Relaxed point defects in Ag2CdSnTe4 (I-42m)

Each is one defect in a periodic cell, named by the atoms that it adds and removes. Nearby atoms may have rearranged, and its site needn't be the most stable one. Unless it was free, the lattice is the bulk crystal's, which may come from another functional.

Ag in place of one Te atom (Ag13Cd6Sn6Te23, charge +1), relaxed in r2SCAN+rVV10:
48
Lattice="3.2081 -9.6242 -6.4692 3.2081 9.6242 -6.4692 9.6242 -3.2081 6.4692" pbc="T T T"
Ag 6.284 -3.316 -9.499
Ag 7.111 0.675 -9.524
Te 8.02 -4.901 -8.141
Te 11.201 -1.501 -8.073
Te 4.927 4.825 -8.072
Te 4.767 -1.609 -8.048
Sn 6.617 0.214 -6.855
Sn 6.421 -6.438 -6.472
Cd 3.193 -3.21 -6.354
Cd 9.574 -3.219 -6.443
Cd 3.252 3.195 -6.415
Te 7.891 -1.514 -4.984
Te 4.898 1.452 -4.963
Te 11.236 -4.857 -4.825
Te 14.309 -1.741 -4.756
Te 4.652 7.86 -4.758
Te 8.019 -7.931 -4.733
Te 4.922 -4.839 -4.746
Te 11.238 1.498 -4.713
Te 7.92 4.837 -4.69
Ag 6.552 -9.857 -3.573
Ag 3.004 -6.282 -3.524
Ag 9.455 -0.094 -3.268
Ag 3.256 -0.001 -3.296
Ag 6.309 3.058 -3.289
Ag 6.447 -3.078 -3.237
Ag 12.827 3.131 -3.155
Ag 9.679 -6.387 -3.139
Ag 12.7 -3.307 -3.083
Ag 9.556 6.443 -3.136
Te 8.099 -4.669 -1.678
Te 11.185 -1.534 -1.672
Te 1.663 1.594 -1.676
Te 8.02 1.63 -1.684
Te 11.18 4.77 -1.66
Te 11.273 -8.044 -1.644
Te 4.826 -1.548 -1.638
Sn 9.667 -9.57 0.004
Sn 3.289 -3.146 0.014
Sn 9.695 -3.125 0.035
Sn 9.607 3.17 0.008
Cd 6.462 0.039 0.069
Cd 6.873 -5.945 0.448
Te 11.148 -4.787 1.734
Te 8.028 -1.663 1.723
Te 11.2 1.61 1.666
Ag 9.646 -0.035 3.234
Cd 9.631 -3.207 6.427

Ag in place of one Te atom (Ag13Cd6Sn6Te23, charge -1), relaxed in r2SCAN+rVV10:
48
Lattice="3.2081 -9.6242 -6.4692 3.2081 9.6242 -6.4692 9.6242 -3.2081 6.4692" pbc="T T T"
Te 7.807 -1.432 -11.168
Ag 6.334 -3.14 -9.556
Ag 7.091 0.666 -9.355
Te 7.999 -4.842 -8.183
Te 11.131 -1.569 -8.212
Te 4.862 4.747 -8.138
Te 4.732 -1.656 -7.903
Sn 6.595 0.204 -6.727
Sn 6.414 -6.41 -6.525
Cd 9.558 -3.175 -6.469
Sn 12.831 -0.152 -6.405
Cd 3.274 3.189 -6.385
Sn 6.324 6.443 -6.343
Te 7.923 -1.523 -4.889
Te 4.846 1.437 -4.852
Te 11.125 1.474 -4.85
Te 8.075 -7.845 -4.806
Te 4.966 -4.819 -4.762
Te 11.303 -4.75 -4.84
Te 7.943 4.676 -4.825
Te 14.575 -1.784 -4.71
Ag 6.593 -9.66 -3.526
Ag 3.147 -6.262 -3.437
Ag 9.477 6.366 -3.268
Ag 9.772 -6.345 -3.204
Ag 6.453 -3.093 -3.193
Ag 3.229 -0.077 -3.214
Ag 9.514 -0.065 -3.191
Ag 12.75 3.005 -3.229
Ag 6.33 3.07 -3.243
Ag 12.88 -3.263 -3.091
Te 1.642 1.656 -1.752
Te 11.149 4.738 -1.751
Te 8.175 -4.657 -1.712
Te 11.247 -1.564 -1.663
Te 11.166 -8.089 -1.61
Te 4.783 -1.648 -1.598
Te 8.013 1.614 -1.619
Sn 9.727 -3.128 0.044
Cd 6.408 -0.027 0.041
Sn 9.621 3.203 0.011
Cd 12.73 -6.494 0.134
Cd 6.891 -5.967 0.337
Te 8.03 -1.675 1.721
Te 11.239 1.672 1.68
Te 11.106 -4.822 1.778
Ag 9.596 0.054 3.195
Cd 9.598 -3.218 6.269

Ag in place of one Te atom (Ag13Cd6Sn6Te23, charge -3), relaxed in r2SCAN+rVV10:
48
Lattice="3.2081 -9.6242 -6.4692 3.2081 9.6242 -6.4692 9.6242 -3.2081 6.4692" pbc="T T T"
Cd 6.445 -0.004 -12.87
Te 8.096 -1.26 -10.96
Ag 6.445 -3.027 -9.594
Ag 7.319 0.989 -9.168
Te 8.061 -4.857 -8.228
Te 11.295 -1.61 -8.124
Te 4.828 4.927 -8.015
Te 4.66 -1.717 -7.933
Sn 6.467 0.113 -6.644
Sn 6.478 -6.418 -6.518
Cd 9.549 -3.129 -6.475
Cd 3.263 3.159 -6.406
Sn 12.683 -0.021 -6.074
Sn 6.496 6.316 -6.038
Te 10.809 1.948 -5.124
Te 8.398 4.345 -5.143
Te 8.214 -7.849 -4.863
Te 5.05 -4.686 -4.859
Te 11.32 -4.698 -4.796
Te 7.971 -1.498 -4.797
Te 4.839 1.512 -4.738
Te 14.764 -1.579 -4.503
Ag 9.738 0.139 -3.359
Ag 6.574 3.252 -3.391
Ag 9.481 6.224 -3.356
Ag 12.608 3.015 -3.279
Ag 3.204 -0.089 -3.199
Ag 9.782 -6.263 -3.111
Ag 3.434 -5.994 -3.105
Ag 12.959 -3.16 -3.114
Ag 6.759 -9.232 -2.984
Ag 6.557 -3.099 -3.048
Te 11.204 -1.55 -1.689
Te 1.621 1.636 -1.672
Te 11.048 -8.215 -1.561
Te 7.991 -4.883 -1.564
Te 8.072 1.624 -1.627
Te 11.198 4.806 -1.604
Te 4.701 -1.716 -1.538
Cd 5.885 -7.061 -1.219
Sn 9.623 -3.238 -0.036
Cd 6.443 -0.097 -0.033
Cd 12.624 -6.565 0.062
Sn 9.618 3.219 0.063
Te 8.054 -1.686 1.712
Te 11.279 1.705 1.72
Te 11.101 -4.839 1.757
Ag 9.605 0.065 3.229

Ag in place of one Te atom (Ag13Cd6Sn6Te23, charge -2, atomic moments summing to 0.6 μB), relaxed in r2SCAN+rVV10:
48
Lattice="3.2081 -9.6242 -6.4692 3.2081 9.6242 -6.4692 9.6242 -3.2081 6.4692" pbc="T T T"
Cd 6.444 0.001 -12.888
Te 8.07 -1.277 -10.974
Ag 6.469 -3.092 -9.618
Ag 7.296 0.967 -9.104
Te 8.084 -4.853 -8.201
Te 11.321 -1.58 -8.115
Te 4.787 -1.643 -7.962
Te 4.815 4.925 -8.042
Cd 9.069 2.512 -7.503
Sn 6.53 0.147 -6.562
Sn 6.475 -6.403 -6.51
Cd 9.604 -3.143 -6.469
Cd 3.238 3.172 -6.437
Sn 12.759 0.02 -6.139
Sn 6.468 6.342 -6.085
Te 10.866 1.898 -5.097
Te 8.338 4.395 -5.124
Te 8.161 -7.853 -4.819
Te 5.019 -4.706 -4.829
Te 11.339 -4.715 -4.779
Te 7.989 -1.526 -4.788
Te 4.817 1.509 -4.759
Te 14.718 -1.587 -4.532
Ag 6.544 3.228 -3.392
Ag 9.506 6.245 -3.351
Ag 9.71 0.125 -3.331
Ag 12.659 3.105 -3.29
Ag 3.357 -6.039 -3.155
Ag 3.189 -0.083 -3.172
Ag 9.775 -6.282 -3.146
Ag 12.944 -3.159 -3.104
Ag 6.52 -3.113 -3.066
Ag 6.721 -9.309 -3.016
Te 11.165 -1.595 -1.673
Te 1.625 1.644 -1.668
Te 11.128 -8.139 -1.585
Te 7.955 -4.919 -1.612
Te 8.052 1.627 -1.628
Te 11.192 4.812 -1.615
Te 4.716 -1.701 -1.55
Cd 12.717 -6.486 0.041
Sn 9.565 -3.265 -0.04
Cd 6.428 -0.064 -0.012
Sn 9.626 3.21 0.054
Te 11.125 -4.813 1.714
Te 8.041 -1.683 1.708
Te 11.273 1.684 1.72
Ag 9.613 0.041 3.22

Ag in place of one Sn atom (Ag13Cd6Sn5Te24, charge -3), relaxed in r2SCAN+rVV10:
48
Lattice="3.2081 -9.6242 -6.4692 3.2081 9.6242 -6.4692 9.6242 -3.2081 6.4692" pbc="T T T"
Cd 6.394 0.012 -12.863
Ag 6.382 -3.195 -9.658
Te 11.214 -1.608 -8.155
Te 8.005 -4.817 -8.127
Te 4.871 -1.537 -8.149
Te 7.955 1.544 -8.133
Te 4.811 4.826 -8.126
Cd 3.296 -3.122 -6.577
Cd 9.553 3.11 -6.556
Sn 6.408 -6.379 -6.471
Ag 6.426 -0.031 -6.468
Sn 12.809 -0.038 -6.481
Cd 9.538 -3.149 -6.365
Cd 3.286 3.124 -6.343
Te 8.007 -7.99 -4.836
Te 4.824 -4.808 -4.82
Te 11.259 -4.837 -4.832
Te 7.972 -1.561 -4.8
Te 4.876 1.524 -4.81
Te 11.256 1.568 -4.812
Te 8.007 4.825 -4.811
Te 4.849 7.976 -4.774
Te 14.386 -1.554 -4.742
Ag 6.48 -3.214 -3.256
Ag 9.618 -0.053 -3.276
Ag 3.214 0.056 -3.252
Ag 6.345 3.199 -3.285
Ag 6.39 -9.573 -3.215
Ag 3.26 -6.404 -3.191
Ag 9.624 -6.399 -3.239
Ag 12.826 -3.249 -3.188
Ag 12.822 3.209 -3.233
Te 4.787 -1.64 -1.71
Te 8.04 1.632 -1.75
Te 11.186 -8.043 -1.641
Te 8.04 -4.807 -1.618
Te 11.236 -1.589 -1.649
Te 1.598 1.623 -1.631
Te 11.194 4.791 -1.636
Cd 6.424 0.01 -0.057
Sn 3.214 -3.215 -0.01
Sn 9.678 -3.219 -0.024
Sn 9.589 3.167 -0.005
Te 8.065 -1.628 1.634
Te 11.213 1.638 1.644
Te 11.224 -4.799 1.675
Ag 6.421 -3.198 3.224
Ag 9.622 0.022 3.235

Ag in place of one Sn atom (Ag13Cd6Sn5Te24, charge -2, atomic moments summing to 0.7 μB), relaxed in r2SCAN+rVV10:
48
Lattice="3.2081 -9.6242 -6.4692 3.2081 9.6242 -6.4692 9.6242 -3.2081 6.4692" pbc="T T T"
Cd 6.398 0.005 -12.867
Ag 6.37 -3.188 -9.68
Te 7.983 -4.801 -8.141
Te 11.208 -1.595 -8.149
Te 4.852 -1.546 -8.138
Te 7.958 1.542 -8.119
Te 4.831 4.809 -8.123
Cd 3.263 -3.143 -6.565
Cd 9.568 3.118 -6.553
Sn 6.408 -6.399 -6.478
Ag 6.412 -0.03 -6.488
Sn 12.81 -0.033 -6.472
Sn 6.42 6.401 -6.467
Cd 9.527 -3.128 -6.379
Cd 3.3 3.115 -6.363
Te 8.023 -7.981 -4.842
Te 4.84 -4.806 -4.836
Te 11.247 -4.828 -4.841
Te 7.948 -1.528 -4.778
Te 4.898 1.508 -4.78
Te 11.257 1.567 -4.806
Te 8.013 4.825 -4.809
Te 4.857 7.984 -4.771
Te 14.395 -1.558 -4.749
Ag 9.628 -0.055 -3.253
Ag 6.353 3.215 -3.27
Ag 6.406 -9.557 -3.225
Ag 3.276 -6.411 -3.211
Ag 9.632 -6.395 -3.233
Ag 12.821 -3.254 -3.205
Ag 6.464 -3.208 -3.244
Ag 3.207 0.05 -3.242
Ag 12.833 3.194 -3.227
Te 11.18 -8.056 -1.653
Te 4.77 -1.646 -1.699
Te 8.052 1.644 -1.734
Te 8.04 -4.799 -1.635
Te 11.241 -1.612 -1.647
Te 1.594 1.621 -1.644
Te 11.206 4.794 -1.647
Cd 6.424 0.001 -0.06
Sn 9.658 -3.224 -0.011
Sn 9.606 3.186 -0.01
Te 8.058 -1.627 1.638
Te 11.218 1.628 1.643
Te 11.22 -4.799 1.674
Ag 6.414 -3.196 3.232
Ag 9.62 0.019 3.23

Cd in place of one Te atom (Ag12Cd7Sn6Te23, charge -2), loosely relaxed in r2SCAN+rVV10:
48
Lattice="3.2081 -9.6242 -6.4692 3.2081 9.6242 -6.4692 9.6242 -3.2081 6.4692" pbc="T T T"
Cd 6.416 -0.025 -12.884
Te 8.034 -1.327 -10.966
Ag 6.39 -3.063 -9.557
Cd 7.638 1.338 -9.01
Te 8.006 -4.902 -8.243
Te 11.209 -1.677 -8.122
Te 4.557 -1.798 -7.951
Te 4.753 4.885 -8.01
Sn 6.362 0.004 -6.731
Sn 6.419 -6.45 -6.544
Cd 9.465 -3.2 -6.468
Cd 3.213 3.095 -6.388
Sn 12.707 -0.185 -6.109
Sn 6.399 6.339 -6.107
Te 10.927 1.812 -5.085
Te 8.278 4.459 -5.093
Te 8.228 -7.794 -4.887
Te 5.077 -4.642 -4.889
Te 7.907 -1.502 -4.853
Te 11.326 -4.709 -4.843
Te 4.838 1.445 -4.788
Te 14.822 -1.646 -4.423
Ag 9.676 0.065 -3.367
Ag 6.493 3.201 -3.394
Ag 6.847 -9.469 -3.283
Ag 3.249 -5.832 -3.324
Ag 12.625 3.039 -3.27
Ag 9.489 6.277 -3.341
Ag 3.18 -0.097 -3.213
Ag 9.85 -6.281 -3.123
Ag 12.926 -3.194 -3.121
Ag 6.525 -3.048 -3.04
Te 8.055 -4.825 -1.655
Te 11.157 -1.596 -1.695
Te 1.571 1.604 -1.689
Te 8.052 1.607 -1.668
Te 10.995 -8.301 -1.586
Te 11.18 4.807 -1.623
Te 4.655 -1.711 -1.534
Cd 6.086 -6.864 -0.864
Cd 6.424 -0.083 -0.052
Sn 9.615 -3.242 -0.01
Sn 9.608 3.188 0.023
Cd 12.543 -6.657 0.055
Te 11.09 -4.855 1.737
Te 8.038 -1.675 1.687
Te 11.269 1.694 1.701
Ag 9.598 0.06 3.197

Cd in place of one Te atom (Ag12Cd7Sn6Te23, charge -1, atomic moments summing to 0.6 μB), relaxed in r2SCAN+rVV10:
48
Lattice="3.2081 -9.6242 -6.4692 3.2081 9.6242 -6.4692 9.6242 -3.2081 6.4692" pbc="T T T"
Ag 6.346 -3.178 -9.608
Cd 8.203 1.813 -8.566
Te 7.98 -4.861 -8.176
Te 11.097 -1.585 -8.182
Te 4.861 4.673 -8.096
Te 4.749 -1.632 -8.033
Sn 6.536 0.153 -6.69
Sn 6.393 -6.445 -6.542
Sn 12.757 -0.067 -6.451
Cd 9.501 -3.195 -6.422
Cd 3.223 3.097 -6.352
Sn 6.376 6.356 -6.388
Te 8.105 -7.891 -4.876
Te 4.949 -4.766 -4.857
Te 11.28 -4.786 -4.847
Te 14.405 -1.651 -4.752
Te 7.894 -1.554 -4.823
Te 4.824 1.43 -4.773
Te 11.169 1.578 -4.83
Te 8.027 4.709 -4.813
Te 4.743 8.031 -4.734
Ag 6.582 -9.652 -3.532
Ag 3.131 -6.231 -3.528
Ag 9.597 -0.063 -3.265
Ag 6.358 3.14 -3.275
Ag 9.713 -6.347 -3.213
Ag 3.125 -0.062 -3.212
Ag 9.53 6.375 -3.191
Ag 6.436 -3.159 -3.132
Ag 12.827 -3.244 -3.137
Ag 12.805 3.046 -3.148
Te 11.152 -8.108 -1.662
Te 8.081 -4.773 -1.664
Te 1.551 1.613 -1.693
Te 8.032 1.6 -1.696
Te 11.184 4.746 -1.676
Te 4.718 -1.656 -1.636
Te 11.193 -1.613 -1.637
Cd 6.421 -6.442 -0.115
Cd 12.741 -6.456 0.008
Sn 9.644 -3.227 0.021
Cd 6.431 -0.058 -0.041
Sn 9.596 3.169 -0.003
Cd 12.792 6.397 0
Te 11.119 -4.869 1.726
Te 8 -1.695 1.684
Te 11.217 1.643 1.672
Ag 9.58 0.006 3.164

Cd in place of one Sn atom (Ag12Cd7Sn5Te24, charge -2), relaxed in r2SCAN+rVV10:
48
Lattice="3.2081 -9.6242 -6.4692 3.2081 9.6242 -6.4692 9.6242 -3.2081 6.4692" pbc="T T T"
Cd 6.394 0.002 -12.878
Ag 6.393 -3.204 -9.685
Te 4.822 -1.58 -8.174
Te 11.23 -1.6 -8.15
Te 7.996 1.577 -8.15
Te 7.992 -4.82 -8.131
Te 4.818 4.833 -8.136
Sn 6.409 -6.394 -6.474
Cd 3.257 -3.161 -6.544
Cd 6.412 -0.028 -6.466
Sn 12.815 -0.031 -6.476
Cd 9.579 3.144 -6.518
Sn 6.417 6.404 -6.475
Cd 9.561 -3.171 -6.406
Cd 3.264 3.146 -6.392
Te 8.01 -7.989 -4.834
Te 4.836 -4.813 -4.818
Te 11.253 -4.843 -4.832
Te 8.008 -1.588 -4.774
Te 14.394 -1.555 -4.756
Te 4.842 1.571 -4.777
Te 11.265 1.57 -4.806
Te 8.009 4.842 -4.804
Te 4.853 7.978 -4.782
Ag 9.63 -0.024 -3.252
Ag 6.38 3.219 -3.262
Ag 6.41 -9.591 -3.23
Ag 3.248 -6.399 -3.208
Ag 9.623 -6.403 -3.24
Ag 6.455 -3.217 -3.236
Ag 12.815 -3.228 -3.22
Ag 3.204 0.041 -3.232
Te 11.18 -8.055 -1.655
Te 4.776 -1.642 -1.694
Te 8.044 1.637 -1.723
Te 8.046 -4.805 -1.631
Te 11.222 -1.61 -1.65
Te 1.593 1.624 -1.634
Te 11.193 4.785 -1.645
Sn 9.661 -3.222 -0.014
Cd 6.421 0.003 -0.045
Sn 9.6 3.176 -0.001
Te 8.065 -1.628 1.639
Te 11.209 1.628 1.644
Te 11.221 -4.79 1.674
Ag 9.62 -6.408 3.232
Ag 6.431 -3.194 3.228
Ag 9.625 0.014 3.232

Sn in place of one Te atom (Ag12Cd6Sn7Te23, charge -2), relaxed in r2SCAN+rVV10:
48
Lattice="3.2081 -9.6242 -6.4692 3.2081 9.6242 -6.4692 9.6242 -3.2081 6.4692" pbc="T T T"
Cd 6.435 0.011 -12.777
Ag 6.42 -3.124 -9.683
Ag 6.377 3.376 -9.556
Sn 8.019 1.613 -8.505
Te 7.961 -4.871 -8.157
Te 11.264 -1.752 -8.184
Te 4.649 4.906 -8.182
Te 4.774 -1.623 -8.066
Sn 6.565 0.09 -6.675
Cd 9.468 3.034 -6.611
Sn 6.397 -6.435 -6.463
Cd 9.549 -3.216 -6.45
Sn 12.777 -0.139 -6.438
Cd 3.25 3.156 -6.435
Sn 6.319 6.365 -6.423
Te 11.226 1.575 -4.858
Te 8.069 -7.965 -4.832
Te 4.845 -4.828 -4.804
Te 11.278 -4.81 -4.795
Te 7.939 -1.585 -4.814
Te 4.875 1.488 -4.843
Te 8.024 4.795 -4.837
Te 14.515 -1.477 -4.676
Te 4.94 8.092 -4.666
Ag 9.627 -0.023 -3.293
Ag 6.393 3.194 -3.295
Ag 9.657 -6.373 -3.194
Ag 6.419 -3.213 -3.193
Ag 12.906 -3.194 -3.238
Ag 3.227 0.007 -3.199
Ag 6.594 -9.612 -3.144
Te 11.22 -1.616 -1.684
Te 8.071 1.642 -1.709
Te 11.136 -8.112 -1.637
Te 8.023 -4.812 -1.623
Te 4.747 -1.67 -1.635
Te 1.594 1.6 -1.641
Te 11.224 4.837 -1.563
Sn 9.638 -3.214 -0.05
Cd 6.425 -0.007 -0.059
Cd 12.774 -6.463 0.001
Sn 9.622 3.197 0.017
Te 8.091 -1.609 1.634
Te 11.198 -4.754 1.67
Te 11.241 1.65 1.679
Ag 9.498 -6.318 3.145
Ag 6.504 -3.267 3.142
Ag 9.64 0.03 3.251

Sn in place of one Te atom (Ag12Cd6Sn7Te23, charge -1, atomic moments summing to 0.6 μB), relaxed in r2SCAN+rVV10:
48
Lattice="3.2081 -9.6242 -6.4692 3.2081 9.6242 -6.4692 9.6242 -3.2081 6.4692" pbc="T T T"
Cd 6.408 -0.011 -12.883
Ag 6.405 -3.148 -9.663
Sn 8.045 1.633 -8.45
Te 7.975 -4.862 -8.16
Te 4.784 -1.62 -8.062
Te 11.174 -1.616 -8.148
Te 4.799 4.81 -8.129
Sn 6.529 0.091 -6.629
Cd 9.497 3.056 -6.575
Sn 6.405 -6.436 -6.49
Cd 9.536 -3.221 -6.426
Sn 12.774 -0.066 -6.437
Cd 3.223 3.152 -6.41
Sn 6.402 6.368 -6.428
Te 8.092 -7.925 -4.839
Te 4.905 -4.79 -4.822
Te 11.281 -4.806 -4.804
Te 7.94 -1.556 -4.805
Te 14.443 -1.553 -4.754
Te 4.865 1.502 -4.818
Te 11.248 1.593 -4.814
Te 8.038 4.813 -4.802
Te 4.868 8.015 -4.761
Ag 6.541 -9.604 -3.34
Ag 3.198 -6.286 -3.294
Ag 9.633 -0.015 -3.27
Ag 6.399 3.199 -3.286
Ag 9.673 -6.35 -3.18
Ag 6.455 -3.192 -3.167
Ag 12.878 -3.211 -3.198
Ag 3.213 -0.002 -3.216
Ag 12.803 3.202 -3.217
Te 11.209 -1.617 -1.664
Te 1.599 1.607 -1.663
Te 8.05 1.632 -1.702
Te 11.15 -8.107 -1.644
Te 8.035 -4.806 -1.605
Te 4.756 -1.654 -1.641
Te 11.19 4.801 -1.642
Cd 12.769 -6.453 0.007
Sn 9.642 -3.22 -0.011
Cd 6.443 -0.025 -0.031
Sn 9.609 3.191 0.006
Te 11.189 -4.787 1.699
Te 8.069 -1.637 1.67
Te 11.226 1.657 1.676
Ag 6.402 -3.191 3.24
Ag 9.634 0.019 3.231

Sn in place of one Ag atom (Ag11Cd6Sn7Te24, charge +3), relaxed in r2SCAN+rVV10:
48
Lattice="3.2081 -9.6242 -6.4692 3.2081 9.6242 -6.4692 9.6242 -3.2081 6.4692" pbc="T T T"
Ag 6.438 -3.241 -9.704
Te 11.233 -1.572 -8.153
Te 7.964 -4.837 -8.097
Te 4.83 -1.667 -8.145
Te 8.013 1.528 -8.114
Te 4.798 4.863 -8.133
Sn 6.482 -6.544 -6.501
Cd 9.627 -3.221 -6.466
Sn 6.276 -0.068 -6.413
Te 8.078 -7.968 -4.756
Te 4.896 -4.794 -4.804
Te 11.328 -4.781 -4.826
Te 7.964 -1.588 -4.823
Te 14.354 -1.633 -4.82
Te 11.163 1.528 -4.806
Te 4.839 1.617 -4.768
Te 4.876 7.919 -4.798
Te 8.011 4.812 -4.743
Ag 6.446 -9.624 -3.329
Ag 9.727 -6.356 -3.255
Sn 3.204 -6.42 -3.248
Ag 9.544 -0.03 -3.206
Ag 3.175 0.062 -3.23
Ag 6.399 3.231 -3.175
Ag 9.641 6.416 -3.201
Ag 6.422 -3.154 -3.145
Ag 12.84 -3.243 -3.123
Te 11.235 -8.057 -1.711
Te 8.081 -4.789 -1.715
Te 11.149 -1.648 -1.694
Te 4.778 -1.545 -1.68
Te 8.034 1.644 -1.674
Te 1.572 1.66 -1.681
Te 11.229 4.763 -1.674
Sn 9.561 -9.529 -0.078
Cd 12.693 -6.36 -0.008
Cd 6.487 -6.293 0.03
Sn 3.362 -3.181 0.032
Sn 9.599 -3.213 0.009
Cd 0.11 -0.103 -0.05
Cd 12.731 -0.114 0.033
Cd 6.47 0.002 0.023
Sn 9.63 3.196 -0.018
Te 11.238 1.655 1.642
Te 11.182 -4.751 1.707
Te 8.045 -1.652 1.683
Ag 9.555 -6.446 3.129
Ag 9.64 0.019 3.141

Sn in place of one Ag atom (Ag11Cd6Sn7Te24, charge +1, atomic moments summing to 1.3 μB), relaxed in r2SCAN+rVV10:
48
Lattice="3.2081 -9.6242 -6.4692 3.2081 9.6242 -6.4692 9.6242 -3.2081 6.4692" pbc="T T T"
Ag 6.425 -3.225 -9.686
Sn 6.415 3.185 -9.671
Te 8.027 -4.825 -8.163
Te 11.213 -1.57 -8.197
Te 4.825 -1.623 -8.142
Te 8.113 1.496 -8.01
Te 4.745 4.906 -8.046
Sn 6.488 -6.478 -6.548
Cd 9.648 -3.194 -6.486
Sn 6.355 -0.08 -6.408
Te 4.925 -4.762 -4.897
Te 14.356 -1.697 -4.891
Te 8.04 -7.968 -4.798
Te 11.303 -4.795 -4.833
Te 7.984 -1.637 -4.787
Te 11.168 1.546 -4.781
Te 4.839 1.571 -4.779
Te 4.764 8.034 -4.77
Te 8.02 4.794 -4.736
Ag 6.429 -9.609 -3.336
Ag 9.683 -6.367 -3.281
Ag 12.829 -3.219 -3.155
Ag 3.185 0.02 -3.222
Ag 9.56 -0.035 -3.211
Ag 6.422 3.176 -3.209
Ag 9.627 6.414 -3.206
Ag 6.414 -3.203 -3.134
Te 11.213 -8.033 -1.734
Te 8.076 -4.812 -1.688
Te 4.791 -1.568 -1.68
Te 11.167 -1.639 -1.671
Te 1.596 1.662 -1.715
Te 11.227 4.773 -1.693
Te 8.049 1.626 -1.649
Sn 9.564 -9.563 -0.06
Cd 0.07 -0.047 -0.079
Cd 12.726 -6.374 -0.043
Sn 9.61 -3.222 0.009
Cd 6.446 -0.006 0.013
Sn 9.647 3.212 -0.016
Cd 6.488 -6.31 0.082
Sn 3.289 -3.135 0.105
Cd 12.764 -0.079 0.056
Te 11.195 -4.777 1.69
Te 8.035 -1.661 1.673
Te 11.216 1.65 1.67
Ag 9.579 -6.445 3.147
Ag 9.608 0.009 3.164

Sn in place of one Ag atom (Ag11Cd6Sn7Te24, charge +2, atomic moments summing to 0.7 μB), relaxed in r2SCAN+rVV10:
48
Lattice="3.2081 -9.6242 -6.4692 3.2081 9.6242 -6.4692 9.6242 -3.2081 6.4692" pbc="T T T"
Ag 6.454 -3.221 -9.708
Te 8.031 -4.83 -8.166
Te 4.852 -1.613 -8.176
Te 11.222 -1.562 -8.149
Te 8.056 1.474 -8.044
Te 4.685 4.915 -8.017
Sn 6.497 -6.486 -6.561
Cd 9.63 -3.215 -6.462
Sn 6.339 -0.092 -6.4
Te 4.955 -4.737 -4.941
Te 14.33 -1.656 -4.876
Te 8.048 -7.958 -4.805
Te 11.305 -4.8 -4.815
Te 7.989 -1.615 -4.776
Te 11.223 1.535 -4.766
Te 4.858 1.57 -4.762
Te 8.013 4.844 -4.753
Te 4.858 7.984 -4.792
Ag 6.46 -9.604 -3.324
Ag 9.685 -6.371 -3.267
Sn 3.21 -6.364 -3.227
Ag 3.193 0.022 -3.22
Ag 9.577 -0.02 -3.206
Ag 6.445 3.198 -3.224
Ag 6.423 -3.206 -3.145
Ag 12.81 -3.213 -3.142
Te 11.203 -8.057 -1.718
Te 8.052 -4.837 -1.683
Te 4.765 -1.61 -1.677
Te 11.147 -1.648 -1.655
Te 8.039 1.626 -1.661
Te 1.598 1.654 -1.709
Te 11.201 4.78 -1.675
Sn 9.57 -9.555 -0.063
Cd 12.736 -6.358 -0.078
Cd 0.081 -0.062 -0.063
Sn 3.283 -3.185 0.048
Sn 9.585 -3.242 0.008
Cd 6.433 -0.018 0.005
Sn 9.626 3.196 -0.007
Cd 6.46 -6.363 0.068
Cd 12.725 -0.117 0.101
Te 11.217 -4.765 1.669
Te 8.041 -1.652 1.668
Te 11.208 1.662 1.688
Ag 9.586 -6.386 3.147
Ag 9.615 0.004 3.171
Ag 6.424 -3.181 3.271

Sn in place of one Cd atom (Ag12Cd5Sn7Te24, charge +2), relaxed in r2SCAN+rVV10:
48
Lattice="3.2081 -9.6242 -6.4692 3.2081 9.6242 -6.4692 9.6242 -3.2081 6.4692" pbc="T T T"
Ag 6.42 -3.18 -9.66
Ag 6.43 3.209 -9.66
Te 11.225 -1.611 -8.164
Te 7.97 -4.871 -8.149
Te 4.818 -1.573 -8.14
Te 7.98 1.57 -8.102
Te 4.797 4.826 -8.147
Cd 9.581 -3.221 -6.46
Sn 6.401 -0.03 -6.453
Cd 3.209 3.153 -6.461
Sn 6.426 -6.388 -6.393
Cd 9.627 3.207 -6.447
Te 8.012 -7.994 -4.789
Te 4.819 -4.827 -4.775
Te 11.252 -4.816 -4.785
Te 7.994 -1.58 -4.79
Te 14.435 -1.574 -4.819
Te 11.275 1.549 -4.788
Te 4.85 1.567 -4.78
Te 7.981 4.852 -4.771
Te 4.843 7.998 -4.812
Ag 3.197 -0.015 -3.256
Ag 6.405 -9.595 -3.219
Ag 9.627 -6.4 -3.219
Ag 6.419 -3.202 -3.229
Ag 12.844 -3.197 -3.23
Ag 9.611 0.002 -3.238
Ag 6.416 3.197 -3.228
Te 11.221 -8.044 -1.702
Te 8.02 -4.802 -1.677
Te 4.796 -1.602 -1.689
Te 11.199 -1.621 -1.697
Te 1.61 1.615 -1.678
Te 8.062 1.644 -1.687
Te 11.177 4.772 -1.662
Sn 9.588 -9.591 -0.09
Sn 3.264 -3.252 -0.079
Cd 12.827 -6.415 -0.001
Sn 9.636 -3.237 -0.043
Cd 6.434 0.002 0
Sn 12.824 6.399 -0.014
Sn 9.577 3.143 0.093
Te 8.082 -1.64 1.626
Te 11.201 -4.785 1.654
Te 11.257 1.623 1.699
Ag 9.629 -6.399 3.213
Ag 6.44 -3.169 3.206
Ag 9.621 -0.008 3.201
